Relaxed structures from a DFT study of a vacancy of W in free-standing monolayer 2H-WTe2

They can include metastable forms and reference structures, such as a clean host or a free molecule. Learned potentials proposed many of the starting structures, and made any amorphous part.

A slab (Te72W35, net moment 2 μB), relaxed in HSE06:
107
Lattice="21.1208 0 0 -10.5604 18.2912 0 0 0 20" pbc="T T F"
Te -1.752 5.13 8.134
Te -5.22 17.249 8.135
Te 5.216 17.245 8.122
Te 3.528 2.024 8.213
Te 7.047 2.024 8.221
Te 10.561 2.036 8.188
Te 14.077 2.024 8.21
Te 17.609 2.026 8.237
Te 1.75 5.12 8.154
Te 5.273 5.086 8.207
Te 8.799 5.083 8.207
Te 12.323 5.082 8.216
Te 15.849 5.085 8.207
Te -3.526 8.135 8.216
Te 0 8.134 8.22
Te 3.525 8.134 8.207
Te 7.042 8.132 8.202
Te 10.56 8.133 8.197
Te 14.077 8.133 8.196
Te -5.275 11.175 8.191
Te -1.755 11.18 8.193
Te 1.753 11.18 8.199
Te 5.273 11.172 8.191
Te 8.794 11.186 8.217
Te 12.325 11.187 8.223
Te -7.011 14.223 8.177
Te -3.514 14.221 8.23
Te -0.001 14.218 8.187
Te 3.512 14.219 8.224
Te 7.006 14.221 8.183
Te 10.558 14.237 8.179
Te -1.745 17.271 8.201
Te 1.746 17.273 8.212
Te -0.003 1.945 8.415
Te -8.779 17.306 8.357
Te 8.779 17.302 8.351
W 10.554 0.021 10
W 8.821 3.046 10
W 12.309 3.034 10
W 5.279 3.056 10
W 15.827 3.057 10
W -1.79 3.211 10
W 1.821 3.175 10
W -3.487 6.086 10
W -0.013 6.073 10
W 3.495 6.098 10
W 7.034 6.103 10
W 10.556 6.11 10
W 14.094 6.112 10
W 8.804 9.141 10
W 12.32 9.135 10
W -1.764 9.165 10
W 1.769 9.158 10
W 5.287 9.154 10
W 15.822 9.156 10
W -7.006 12.208 10
W -3.517 12.163 10
W -0.005 12.201 10
W 3.519 12.168 10
W 7.007 12.199 10
W 10.555 12.231 10
W 8.772 15.149 10
W 12.348 15.141 10
W -1.728 15.243 10
W 1.731 15.234 10
W -5.294 15.277 10
W 5.282 15.279 10
W 6.842 18.232 10
W -6.857 18.261 10
W -3.519 18.251 10
W 3.533 18.262 10
Te -0.003 1.945 11.585
Te -8.779 17.306 11.643
Te 8.779 17.302 11.649
Te 3.528 2.024 11.788
Te 7.047 2.024 11.78
Te 10.561 2.036 11.812
Te 14.077 2.024 11.79
Te 17.61 2.026 11.763
Te 1.75 5.12 11.846
Te 5.273 5.086 11.793
Te 8.799 5.083 11.793
Te 12.323 5.082 11.785
Te 15.849 5.085 11.794
Te -3.526 8.135 11.784
Te 0.001 8.134 11.78
Te 3.525 8.134 11.793
Te 7.042 8.132 11.798
Te 10.56 8.134 11.803
Te 14.077 8.133 11.805
Te -5.275 11.175 11.809
Te -1.755 11.18 11.807
Te 1.753 11.18 11.801
Te 5.273 11.172 11.809
Te 8.794 11.186 11.783
Te 12.325 11.187 11.777
Te -7.012 14.223 11.823
Te -3.514 14.221 11.77
Te -0.001 14.218 11.814
Te 3.512 14.219 11.776
Te 7.006 14.221 11.816
Te 10.558 14.237 11.821
Te -1.745 17.271 11.799
Te 1.747 17.273 11.789
Te -1.752 5.13 11.866
Te -5.221 17.249 11.865
Te 5.216 17.245 11.878

A slab (Te72W35), relaxed in HSE06:
107
Lattice="21.1208 0 0 -10.5604 18.2912 0 0 0 20" pbc="T T F"
Te 8.544 17.124 8.048
Te 10.58 2.036 8.237
Te 14.101 2.019 8.234
Te 3.601 2.079 8.166
Te -1.723 5.051 8.222
Te 8.83 5.098 8.222
Te 3.514 8.125 8.226
Te 7.054 8.145 8.239
Te 14.091 8.136 8.243
Te -1.785 11.165 8.243
Te 1.723 11.156 8.244
Te 5.251 11.15 8.236
Te 8.8 11.202 8.236
Te -0.039 14.207 8.243
Te 3.463 14.193 8.225
Te 6.948 14.163 8.157
Te -7.054 14.275 8.229
Te 5.171 17.224 8.151
Te -1.768 17.272 8.227
Te 1.719 17.263 8.237
Te 7.077 2.041 8.265
Te 17.664 1.992 8.269
Te 1.772 5.067 8.262
Te 5.306 5.108 8.264
Te 12.348 5.086 8.26
Te 15.871 5.066 8.266
Te -3.518 8.104 8.289
Te -0.004 8.102 8.284
Te 10.579 8.15 8.259
Te -5.303 11.194 8.288
Te 12.322 11.211 8.272
Te -3.549 14.238 8.287
Te 10.555 14.296 8.271
Te -5.291 17.294 8.262
Te 0.095 1.845 8.5
Te -8.93 17.448 8.504
W 10.535 0.001 10.035
W 12.349 3.03 10.036
W 15.859 3.019 10.04
W 5.291 3.056 10.042
W 8.847 3.085 10.036
W 3.521 6.132 10.047
W 7.094 6.118 10.036
W 10.569 6.103 10.04
W 1.779 9.133 10.049
W 5.267 9.125 10.035
W 8.802 9.178 10.038
W -0.036 12.175 10.047
W 3.487 12.17 10.029
W 7.008 12.184 10.027
W 10.542 12.226 10.045
W 8.632 15.138 9.99
W 1.722 15.225 10.029
W 5.242 15.223 9.996
W -1.761 15.266 10.049
W 6.871 18.184 9.975
W -3.492 18.273 10.046
W 3.497 18.266 10.026
W 3.641 0.19 10.074
W -1.694 3.088 10.066
W 1.988 3.061 10.073
W -3.464 6.036 10.066
W -0.018 6.043 10.067
W 14.11 6.115 10.052
W 15.819 9.135 10.064
W -1.762 9.157 10.062
W 12.349 9.157 10.054
W -3.515 12.186 10.063
W -7.063 12.271 10.07
W -8.748 15.276 10.071
W -5.339 15.259 10.069
Te 8.791 17.264 11.539
Te 0.16 1.926 11.744
Te -8.814 17.472 11.746
Te 17.651 1.946 11.787
Te 7.087 2.049 11.815
Te 10.582 2.035 11.834
Te 14.098 2.006 11.833
Te 15.862 5.048 11.84
Te 5.318 5.113 11.816
Te 12.339 5.077 11.826
Te -3.518 8.105 11.84
Te 0.008 8.112 11.836
Te 7.053 8.146 11.832
Te 10.566 8.146 11.829
Te -5.299 11.192 11.845
Te 1.74 11.168 11.839
Te 5.255 11.16 11.824
Te 8.784 11.203 11.836
Te 12.304 11.209 11.841
Te -3.533 14.243 11.835
Te -0.019 14.215 11.84
Te 3.485 14.207 11.811
Te 6.945 14.183 11.845
Te 10.512 14.303 11.804
Te 5.202 17.216 11.844
Te 1.732 17.262 11.823
Te -1.724 5.043 11.919
Te 1.793 5.085 11.865
Te 8.828 5.096 11.851
Te 3.527 8.133 11.861
Te 14.082 8.129 11.871
Te -1.771 11.172 11.872
Te -7.058 14.278 11.919
Te -5.262 17.304 11.867
Te -1.755 17.28 11.861
Te 3.643 2.104 11.952

A slab (Te72W35, net moment 2 μB), relaxed in HSE06:
107
Lattice="21.1208 0 0 -10.5604 18.2912 0 0 0 20" pbc="T T F"
Te 1.765 5.156 8.134
Te -6.99 14.212 8.12
Te 6.978 14.185 8.132
Te -5.243 17.239 8.12
Te 3.508 2.04 8.231
Te 7.043 2.018 8.213
Te 10.566 2.034 8.194
Te 14.089 2.02 8.213
Te 17.628 2.017 8.22
Te -1.748 5.134 8.155
Te 5.278 5.09 8.212
Te 8.803 5.077 8.209
Te 12.329 5.077 8.207
Te 15.856 5.081 8.214
Te -3.522 8.14 8.202
Te 0 8.144 8.227
Te 3.527 8.145 8.203
Te 7.046 8.126 8.191
Te 10.565 8.13 8.209
Te 14.083 8.125 8.195
Te -5.279 11.172 8.208
Te -1.756 11.184 8.19
Te 1.751 11.184 8.191
Te 5.271 11.164 8.203
Te 8.792 11.176 8.212
Te 12.334 11.183 8.213
Te -3.521 14.227 8.236
Te -0.003 14.22 8.19
Te 3.508 14.22 8.226
Te 10.548 14.233 8.231
Te 5.241 17.239 8.154
Te -1.754 17.277 8.207
Te 1.749 17.272 8.201
Te 8.798 17.238 8.348
Te 0.03 2.053 8.352
Te -8.898 17.331 8.497
W 10.564 0.013 10
W 8.813 3.036 10
W 12.319 3.04 10
W 15.855 3.04 10
W 5.291 3.054 10
W -1.797 3.191 10.001
W 1.811 3.244 10.001
W -3.488 6.112 10.001
W 0.014 6.077 10
W 3.494 6.115 10
W 7.042 6.11 10
W 10.567 6.093 10
W 14.088 6.103 10
W 5.296 9.136 10
W 8.79 9.138 10
W 12.338 9.142 10
W 15.832 9.136 10.001
W -1.777 9.172 10
W 1.776 9.172 10
W -7.019 12.237 10
W -3.509 12.168 10
W -0.003 12.196 10
W 3.505 12.168 9.999
W 7.012 12.209 9.999
W 10.561 12.183 10
W -8.666 15.078 9.999
W 8.656 15.101 9.999
W -1.732 15.247 10
W 1.729 15.244 9.999
W 5.306 15.24 9.999
W -5.327 15.27 10
W -6.831 18.258 10
W -3.546 18.251 10
W 3.524 18.257 9.999
W 6.9 18.252 9.999
Te -8.9 17.333 11.499
Te 8.8 17.24 11.647
Te 0.03 2.054 11.651
Te 3.508 2.04 11.769
Te 7.043 2.018 11.786
Te 10.566 2.033 11.805
Te 14.089 2.019 11.786
Te 17.627 2.016 11.78
Te -1.748 5.134 11.846
Te 5.278 5.09 11.787
Te 8.802 5.077 11.791
Te 12.329 5.076 11.793
Te 15.856 5.08 11.786
Te -3.522 8.141 11.799
Te 0 8.144 11.774
Te 3.527 8.145 11.797
Te 7.046 8.126 11.808
Te 10.565 8.13 11.791
Te 14.082 8.124 11.806
Te -5.279 11.172 11.793
Te -1.755 11.184 11.811
Te 1.751 11.184 11.809
Te 5.271 11.165 11.796
Te 8.791 11.176 11.787
Te 12.334 11.183 11.787
Te -3.521 14.227 11.764
Te -0.003 14.22 11.81
Te 3.508 14.22 11.773
Te 10.548 14.234 11.768
Te 5.241 17.238 11.844
Te -1.754 17.277 11.793
Te 1.75 17.272 11.798
Te 1.765 5.157 11.866
Te -6.991 14.213 11.88
Te 6.978 14.185 11.865
Te -5.243 17.24 11.88

A slab (Te72W35, charge -1, net moment 1 μB), relaxed in r2SCAN+rVV10:
107
Lattice="21.2283 0 0 -10.6142 18.3843 0 0 0 20" pbc="T T F"
Te 3.61 2.092 8.134
Te -1.729 5.125 8.144
Te 10.642 2.043 8.197
Te 14.193 2.023 8.197
Te 7.108 2.051 8.219
Te 1.797 5.143 8.184
Te 5.335 5.132 8.216
Te 8.875 5.115 8.188
Te 12.418 5.101 8.213
Te 15.967 5.084 8.205
Te -3.529 8.169 8.215
Te 0.01 8.178 8.215
Te 3.549 8.186 8.183
Te 7.093 8.181 8.202
Te 10.635 8.176 8.203
Te 14.171 8.168 8.189
Te -1.779 11.243 8.185
Te 1.752 11.236 8.198
Te 5.29 11.22 8.192
Te 8.846 11.242 8.201
Te 12.392 11.248 8.21
Te -5.316 11.253 8.206
Te 7.012 14.249 8.168
Te -7.096 14.343 8.168
Te -3.56 14.32 8.223
Te -0.02 14.296 8.193
Te 3.509 14.28 8.201
Te 10.599 14.318 8.2
Te 5.248 17.315 8.151
Te 8.766 17.256 8.203
Te -5.328 17.387 8.19
Te -1.775 17.369 8.186
Te 1.751 17.354 8.203
Te 0.122 2.002 8.331
Te 17.79 1.973 8.262
Te -8.98 17.517 8.371
W 10.599 0.002 9.996
W 3.619 0.145 10
W 12.421 3.042 9.996
W 15.96 3.04 9.996
W 1.963 3.14 10.001
W 5.317 3.073 9.999
W 8.891 3.086 9.997
W -1.666 3.169 9.997
W -3.48 6.102 9.997
W -0.004 6.116 9.998
W 7.122 6.142 9.997
W 10.632 6.129 9.997
W 14.197 6.134 9.997
W 3.546 6.176 9.998
W -1.764 9.219 9.997
W 1.794 9.2 9.997
W 5.305 9.189 9.997
W 8.861 9.202 9.997
W 12.412 9.188 9.997
W 15.914 9.198 9.997
W 3.523 12.239 9.997
W 7.045 12.234 9.997
W -7.077 12.309 9.998
W -3.535 12.254 9.998
W -0.023 12.257 9.997
W 10.614 12.271 9.997
W 8.757 15.198 9.992
W -8.838 15.308 9.999
W -5.361 15.349 9.999
W -1.764 15.343 9.997
W 1.742 15.306 9.996
W 5.278 15.309 9.994
W 6.986 18.231 9.994
W -3.53 18.366 9.998
W 3.536 18.358 9.995
Te -8.975 17.512 11.634
Te 0.125 2.012 11.675
Te 17.788 1.972 11.728
Te 10.643 2.043 11.796
Te 14.194 2.023 11.793
Te 7.109 2.051 11.776
Te 1.797 5.146 11.814
Te 5.335 5.133 11.78
Te 8.876 5.115 11.806
Te 12.418 5.1 11.78
Te 15.967 5.083 11.788
Te -3.529 8.169 11.78
Te 0.01 8.179 11.78
Te 3.549 8.187 11.812
Te 7.093 8.182 11.793
Te 10.635 8.176 11.791
Te 14.171 8.167 11.804
Te -1.778 11.243 11.81
Te 1.753 11.237 11.796
Te 5.29 11.221 11.801
Te 8.846 11.242 11.793
Te 12.391 11.248 11.784
Te -5.316 11.252 11.789
Te -7.096 14.341 11.829
Te -3.559 14.32 11.773
Te -0.019 14.296 11.801
Te 3.51 14.281 11.79
Te 7.014 14.253 11.821
Te 10.595 14.319 11.793
Te 5.249 17.315 11.837
Te 8.776 17.265 11.769
Te -5.326 17.387 11.808
Te -1.773 17.369 11.808
Te 1.752 17.354 11.788
Te 3.612 2.093 11.866
Te -1.73 5.124 11.851

A slab (Te72W35, charge -1, net moment 3 μB), relaxed in r2SCAN+rVV10:
107
Lattice="21.2283 0 0 -10.6142 18.3843 0 0 0 20" pbc="T T F"
Te 3.587 2.08 8.126
Te -1.747 5.143 8.137
Te -7.042 14.306 8.105
Te 6.999 14.25 8.127
Te 5.263 17.314 8.15
Te 7.094 2.043 8.232
Te 10.633 2.044 8.201
Te 14.18 2.027 8.203
Te 17.751 2.018 8.234
Te 1.782 5.14 8.188
Te 5.32 5.125 8.224
Te 8.863 5.112 8.188
Te 12.404 5.104 8.214
Te 15.949 5.1 8.216
Te -3.533 8.177 8.211
Te 0.007 8.181 8.223
Te 3.542 8.185 8.179
Te 7.085 8.177 8.202
Te 10.625 8.18 8.213
Te 14.162 8.172 8.185
Te -5.311 11.243 8.214
Te -1.771 11.242 8.181
Te 1.754 11.238 8.198
Te 5.293 11.219 8.207
Te 8.837 11.245 8.2
Te 12.393 11.253 8.22
Te -3.542 14.315 8.237
Te -0.009 14.293 8.194
Te 3.517 14.288 8.212
Te 10.605 14.331 8.24
Te -5.305 17.363 8.181
Te -1.763 17.367 8.182
Te 1.758 17.361 8.208
Te 8.835 17.312 8.349
Te 0.068 2.017 8.369
Te -8.95 17.458 8.479
W 10.598 0.001 10
W 3.685 0.139 10
W 12.41 3.047 10
W 15.947 3.046 9.999
W 1.954 3.138 10
W 5.285 3.06 10
W 8.883 3.088 10
W -1.751 3.205 9.999
W -3.485 6.122 10
W -0.02 6.111 10
W 7.116 6.138 10
W 10.618 6.125 10
W 14.174 6.148 10
W 3.529 6.182 10
W -1.772 9.227 10
W 1.799 9.205 10
W 5.297 9.176 10
W 8.844 9.209 10
W 12.415 9.189 10
W 15.907 9.186 10
W -3.521 12.239 10
W 3.519 12.241 10
W -7.063 12.332 10
W -0.02 12.254 10
W 7.052 12.266 10
W 10.6 12.258 10
W -8.704 15.196 10
W 8.672 15.175 9.999
W -5.376 15.327 10
W -1.741 15.35 10
W 1.745 15.313 10
W 5.311 15.301 9.999
W -3.523 18.341 10
W 6.929 18.32 9.999
W 3.549 18.356 10
Te -8.951 17.458 11.521
Te 0.068 2.017 11.63
Te 8.835 17.312 11.649
Te 7.094 2.043 11.768
Te 10.633 2.044 11.799
Te 14.18 2.027 11.796
Te 17.751 2.018 11.765
Te 1.782 5.14 11.811
Te 5.32 5.126 11.776
Te 8.863 5.112 11.812
Te 12.404 5.104 11.786
Te 15.949 5.099 11.784
Te -3.533 8.177 11.788
Te 0.007 8.181 11.776
Te 3.542 8.185 11.821
Te 7.085 8.177 11.797
Te 10.625 8.18 11.787
Te 14.162 8.172 11.815
Te -5.311 11.243 11.786
Te -1.771 11.242 11.819
Te 1.755 11.238 11.802
Te 5.293 11.219 11.792
Te 8.837 11.245 11.799
Te 12.393 11.253 11.78
Te -3.542 14.315 11.763
Te -0.008 14.293 11.806
Te 3.517 14.288 11.787
Te 10.605 14.331 11.759
Te 5.264 17.314 11.849
Te -5.305 17.363 11.819
Te -1.763 17.367 11.818
Te 1.759 17.361 11.791
Te 3.586 2.08 11.873
Te -1.747 5.143 11.862
Te -7.042 14.306 11.895
Te 6.999 14.25 11.872

A slab (Te72W35, charge -1, net moment 5 μB), relaxed in r2SCAN+rVV10:
107
Lattice="21.2283 0 0 -10.6142 18.3843 0 0 0 20" pbc="T T F"
Te 3.52 2.034 8.216
Te 7.074 2.036 8.21
Te 10.616 2.045 8.198
Te 14.16 2.034 8.21
Te 17.713 2.031 8.22
Te -1.761 5.149 8.159
Te 5.299 5.11 8.21
Te 8.845 5.106 8.204
Te 12.388 5.105 8.206
Te 15.934 5.107 8.212
Te 1.766 5.15 8.16
Te -3.539 8.18 8.201
Te 0.002 8.182 8.219
Te 3.542 8.182 8.199
Te 7.08 8.172 8.197
Te 10.616 8.174 8.205
Te 14.153 8.169 8.196
Te -5.299 11.229 8.202
Te -1.763 11.239 8.192
Te 1.764 11.24 8.193
Te 5.302 11.231 8.2
Te 8.842 11.245 8.209
Te 12.391 11.243 8.211
Te -7.036 14.284 8.158
Te -3.53 14.295 8.219
Te 0 14.294 8.193
Te 3.531 14.296 8.217
Te 7.04 14.285 8.159
Te 10.615 14.323 8.219
Te -5.273 17.34 8.16
Te 5.278 17.338 8.16
Te -1.76 17.362 8.199
Te 1.762 17.361 8.201
Te 0.002 2.037 8.308
Te -8.849 17.366 8.305
Te 8.857 17.37 8.309
W 10.614 0.007 10
W 5.3 3.061 9.999
W 8.852 3.061 10
W 12.382 3.058 10
W 15.932 3.059 10.001
W -1.798 3.185 10.001
W 1.805 3.184 10
W -3.512 6.143 10.001
W 0.001 6.117 10
W 3.518 6.147 9.999
W 7.077 6.136 9.999
W 10.615 6.128 10
W 14.156 6.135 10
W -1.779 9.213 10
W 1.783 9.212 10
W 5.314 9.191 9.999
W 8.841 9.193 10
W 12.393 9.19 10
W 15.916 9.188 10
W -3.525 12.238 10
W 3.528 12.24 9.999
W -7.05 12.271 10
W -0.001 12.257 10
W 7.054 12.27 9.999
W 10.616 12.266 10
W -8.756 15.234 9.999
W 8.76 15.236 10.001
W -5.318 15.328 10
W -1.748 15.323 10
W 1.749 15.321 10
W 5.319 15.327 9.999
W -6.957 18.356 9.999
W -3.534 18.359 10
W 3.54 18.358 10
W 6.961 18.352 10.001
Te 0.004 2.037 11.692
Te -8.853 17.369 11.69
Te 8.853 17.366 11.696
Te 3.52 2.033 11.782
Te 7.073 2.036 11.788
Te 10.616 2.044 11.802
Te 14.159 2.033 11.791
Te 17.714 2.032 11.782
Te -1.761 5.15 11.842
Te 5.299 5.11 11.788
Te 8.844 5.106 11.796
Te 12.388 5.105 11.794
Te 15.934 5.108 11.79
Te 1.766 5.15 11.839
Te -3.539 8.18 11.8
Te 0.002 8.182 11.781
Te 3.543 8.182 11.8
Te 7.079 8.172 11.802
Te 10.616 8.175 11.794
Te 14.152 8.17 11.804
Te -5.3 11.229 11.799
Te -1.763 11.239 11.809
Te 1.764 11.24 11.806
Te 5.302 11.231 11.798
Te 8.842 11.244 11.79
Te 12.391 11.243 11.789
Te -7.036 14.285 11.841
Te -3.53 14.296 11.781
Te 0 14.294 11.807
Te 3.531 14.296 11.782
Te 7.039 14.284 11.84
Te 10.617 14.323 11.781
Te -5.274 17.341 11.839
Te 5.276 17.338 11.841
Te -1.76 17.362 11.8
Te 1.762 17.361 11.799

A slab (Te72W35, charge -1, net moment 1 μB), relaxed in r2SCAN+rVV10:
107
Lattice="21.2283 0 0 -10.6142 18.3843 0 0 0 20" pbc="T T F"
Te 3.589 2.081 8.122
Te -1.744 5.15 8.123
Te -7.037 14.304 8.101
Te 6.995 14.252 8.129
Te 5.246 17.311 8.132
Te 7.095 2.043 8.234
Te 10.632 2.045 8.199
Te 14.18 2.026 8.2
Te 1.781 5.136 8.2
Te 5.322 5.125 8.223
Te 8.865 5.114 8.187
Te 12.406 5.104 8.219
Te 15.952 5.098 8.214
Te -3.532 8.174 8.218
Te 0.01 8.181 8.223
Te 3.543 8.184 8.178
Te 7.086 8.178 8.205
Te 10.627 8.182 8.213
Te 14.163 8.172 8.183
Te -5.309 11.243 8.214
Te -1.771 11.241 8.18
Te 1.755 11.237 8.2
Te 5.295 11.22 8.207
Te 8.841 11.249 8.199
Te 12.395 11.255 8.22
Te -3.54 14.314 8.238
Te -0.01 14.292 8.192
Te 3.514 14.286 8.212
Te 10.607 14.34 8.245
Te -5.306 17.363 8.184
Te -1.765 17.366 8.179
Te 1.754 17.361 8.213
Te 17.763 2.013 8.258
Te 8.812 17.313 8.336
Te 0.068 2.006 8.376
Te -8.95 17.459 8.482
W 10.59 0.005 10
W 3.682 0.146 10.001
W 12.41 3.041 10
W 1.959 3.122 10.002
W 5.284 3.061 10.001
W 8.886 3.09 10
W 15.937 3.051 10
W -1.725 3.237 10.002
W -3.478 6.11 10.001
W -0.031 6.113 10.002
W 7.117 6.137 10
W 10.616 6.128 10
W 3.537 6.183 10.001
W 14.181 6.15 10
W -1.765 9.228 10.001
W 1.801 9.202 10.001
W 5.297 9.177 10
W 8.846 9.213 10
W 12.417 9.189 10
W 15.903 9.188 10
W -3.519 12.237 10
W 3.521 12.241 10
W -7.06 12.333 10
W -0.022 12.254 10
W 7.054 12.267 10
W 10.604 12.26 10
W -8.689 15.203 10
W 8.669 15.18 9.998
W -5.375 15.322 10
W 1.742 15.308 10
W 5.303 15.311 9.999
W -1.739 15.351 10
W -3.52 18.339 10
W 6.898 18.286 9.999
W 3.552 18.357 9.999
Te -8.949 17.459 11.518
Te 0.069 2.011 11.633
Te 17.762 2.011 11.743
Te 8.817 17.317 11.655
Te 7.095 2.043 11.766
Te 10.633 2.045 11.801
Te 14.18 2.026 11.8
Te 1.781 5.136 11.803
Te 5.323 5.125 11.778
Te 8.865 5.114 11.813
Te 12.406 5.104 11.781
Te 15.951 5.098 11.787
Te -3.532 8.175 11.783
Te 0.01 8.181 11.779
Te 3.544 8.184 11.823
Te 7.087 8.179 11.796
Te 10.627 8.182 11.788
Te 14.163 8.172 11.817
Te -5.309 11.243 11.787
Te -1.771 11.241 11.82
Te 1.755 11.237 11.8
Te 5.295 11.22 11.793
Te 8.841 11.249 11.801
Te 12.395 11.255 11.78
Te -3.54 14.314 11.762
Te -0.01 14.292 11.807
Te 3.515 14.286 11.787
Te 10.607 14.341 11.754
Te -5.305 17.362 11.816
Te -1.765 17.366 11.82
Te 1.754 17.361 11.786
Te 3.59 2.081 11.881
Te -1.745 5.151 11.88
Te -7.038 14.304 11.899
Te 6.995 14.254 11.869
Te 5.246 17.311 11.866

A slab (Te72W35, charge -1, net moment 1 μB), relaxed in r2SCAN+rVV10:
107
Lattice="21.2283 0 0 -10.6142 18.3843 0 0 0 20" pbc="T T F"
Te -1.759 5.156 8.114
Te 7.023 14.281 8.141
Te 5.24 17.322 8.14
Te 3.557 2.038 8.176
Te 7.088 2.039 8.221
Te 10.623 2.045 8.206
Te 14.163 2.03 8.202
Te 17.725 2.019 8.222
Te 0.022 2.106 8.189
Te 1.775 5.133 8.153
Te 5.315 5.111 8.207
Te 8.858 5.11 8.195
Te 12.398 5.106 8.211
Te 15.94 5.105 8.205
Te -3.536 8.18 8.201
Te 0.005 8.184 8.205
Te 3.544 8.18 8.176
Te 7.088 8.177 8.191
Te 10.625 8.184 8.211
Te 14.158 8.178 8.189
Te -5.303 11.242 8.215
Te -1.768 11.244 8.185
Te 1.759 11.24 8.187
Te 5.302 11.229 8.2
Te 8.849 11.259 8.2
Te 12.392 11.261 8.216
Te -7.038 14.306 8.164
Te -3.534 14.307 8.234
Te -0.008 14.296 8.2
Te 3.519 14.292 8.211
Te -5.278 17.349 8.204
Te -1.763 17.364 8.201
Te 1.754 17.363 8.211
Te 10.625 14.366 8.268
Te 8.825 17.369 8.315
Te -8.926 17.457 8.457
W 3.653 0.043 10.018
W 10.604 0.006 10.008
W 1.863 3.144 9.979
W 5.298 3.059 9.999
W 8.863 3.077 10.004
W 12.398 3.053 10.002
W 15.93 3.056 9.99
W -1.752 3.207 9.962
W -3.492 6.126 9.989
W -0.012 6.109 9.974
W 7.097 6.14 9.993
W 10.619 6.13 9.999
W 14.17 6.147 9.997
W 3.528 6.156 9.985
W -1.772 9.217 9.992
W 1.792 9.206 9.987
W 5.307 9.179 9.989
W 8.84 9.211 9.994
W 12.409 9.201 10
W 15.915 9.187 9.999
W -3.517 12.243 10.007
W 3.521 12.24 9.994
W -7.058 12.297 10.009
W -0.007 12.251 9.999
W 7.059 12.275 9.994
W 10.612 12.266 10.007
W 8.697 15.233 10.016
W -8.708 15.265 10.038
W -5.328 15.318 10.025
W -1.748 15.334 10.011
W 1.747 15.316 10.002
W 5.305 15.317 9.997
W 6.928 18.305 9.98
W -3.517 18.364 10.014
W 3.543 18.361 10.002
Te 0.039 1.922 11.537
Te 17.751 2.019 11.734
Te 8.836 17.34 11.68
Te 7.083 2.05 11.792
Te 14.175 2.034 11.796
Te 3.542 2.062 11.82
Te 10.625 2.05 11.805
Te -1.745 5.136 11.834
Te 1.771 5.138 11.797
Te 5.309 5.12 11.775
Te 8.854 5.118 11.802
Te 12.4 5.11 11.788
Te 15.948 5.102 11.78
Te -3.529 8.171 11.786
Te 0.009 8.171 11.763
Te 3.542 8.177 11.797
Te 7.082 8.178 11.792
Te 10.621 8.185 11.785
Te 14.16 8.173 11.809
Te -5.298 11.231 11.795
Te -1.76 11.232 11.813
Te 1.763 11.23 11.799
Te 5.3 11.222 11.783
Te 8.839 11.251 11.795
Te 12.39 11.252 11.795
Te -3.523 14.298 11.795
Te 0 14.288 11.808
Te 3.523 14.287 11.784
Te 10.61 14.343 11.774
Te -8.784 17.353 11.807
Te -5.281 17.356 11.843
Te -1.757 17.364 11.822
Te 1.761 17.361 11.798
Te -7.027 14.282 11.886
Te 7.005 14.26 11.858
Te 5.265 17.325 11.852

A slab (Te72W35, charge -1, net moment 3 μB), relaxed in HSE06:
107
Lattice="21.1208 0 0 -10.5604 18.2912 0 0 0 20" pbc="T T F"
Te 3.568 2.069 8.126
Te -1.744 5.122 8.137
Te -7.007 14.224 8.104
Te 6.955 14.17 8.127
Te 7.056 2.028 8.233
Te 10.576 2.03 8.203
Te 14.105 2.011 8.204
Te 17.66 2.008 8.241
Te 1.77 5.113 8.195
Te 5.29 5.098 8.227
Te 8.815 5.083 8.189
Te 12.338 5.074 8.216
Te 15.864 5.072 8.216
Te -3.519 8.135 8.213
Te 0.004 8.139 8.224
Te 3.52 8.142 8.179
Te 7.045 8.131 8.204
Te 10.568 8.134 8.217
Te 14.086 8.126 8.186
Te -5.286 11.181 8.216
Te -1.766 11.183 8.183
Te 1.742 11.177 8.2
Te 5.261 11.157 8.211
Te 8.787 11.182 8.201
Te 12.329 11.19 8.22
Te -3.528 14.239 8.238
Te -0.013 14.217 8.196
Te 3.493 14.21 8.212
Te 5.232 17.22 8.151
Te -5.286 17.272 8.189
Te -1.758 17.274 8.182
Te 1.745 17.268 8.21
Te 10.547 14.251 8.253
Te 0.062 2.016 8.363
Te 8.792 17.219 8.356
Te -8.924 17.367 8.492
W 3.652 0.142 10
W 5.258 3.042 9.999
W 12.345 3.026 9.999
W 15.859 3.031 9.998
W 1.943 3.112 9.997
W 8.834 3.069 9.999
W -1.735 3.195 9.997
W -3.472 6.092 9.998
W -0.028 6.082 9.998
W 7.077 6.103 10
W 10.56 6.089 9.999
W 14.099 6.113 9.999
W 3.51 6.152 9.999
W 5.266 9.123 10
W 12.35 9.139 10
W 15.822 9.135 9.999
W -1.766 9.178 9.999
W 1.787 9.154 9.999
W 8.793 9.159 10
W -3.506 12.175 9.999
W -0.025 12.188 9.999
W 3.496 12.177 10
W 7.011 12.197 10
W 10.544 12.18 10
W -7.029 12.261 10
W -8.65 15.113 10
W 8.611 15.093 9.999
W -5.352 15.24 10
W 1.733 15.231 9.999
W 5.276 15.214 9.999
W -1.737 15.269 9.999
W -3.504 18.245 9.999
W 6.89 18.219 9.998
W -0.021 18.289 9.999
W 3.525 18.259 9.998
Te -8.922 17.367 11.511
Te 0.061 2.012 11.63
Te 8.792 17.22 11.641
Te 10.546 14.252 11.747
Te 7.056 2.028 11.764
Te 10.576 2.03 11.795
Te 14.106 2.011 11.793
Te 17.661 2.008 11.755
Te 1.769 5.111 11.802
Te 5.289 5.098 11.772
Te 8.816 5.082 11.809
Te 12.338 5.073 11.782
Te 15.865 5.072 11.781
Te -3.519 8.134 11.785
Te 0.003 8.138 11.774
Te 3.52 8.141 11.82
Te 7.045 8.13 11.795
Te 10.568 8.134 11.783
Te 14.086 8.125 11.813
Te -5.286 11.18 11.783
Te -1.766 11.182 11.816
Te 1.741 11.177 11.798
Te 5.261 11.157 11.789
Te 8.787 11.182 11.799
Te 12.329 11.19 11.78
Te -3.528 14.239 11.761
Te -0.013 14.218 11.802
Te 3.494 14.211 11.786
Te 5.233 17.221 11.845
Te -5.285 17.273 11.81
Te -1.757 17.275 11.816
Te 1.745 17.269 11.787
Te 3.567 2.07 11.872
Te -1.744 5.12 11.859
Te -7.006 14.224 11.896
Te 6.955 14.171 11.872
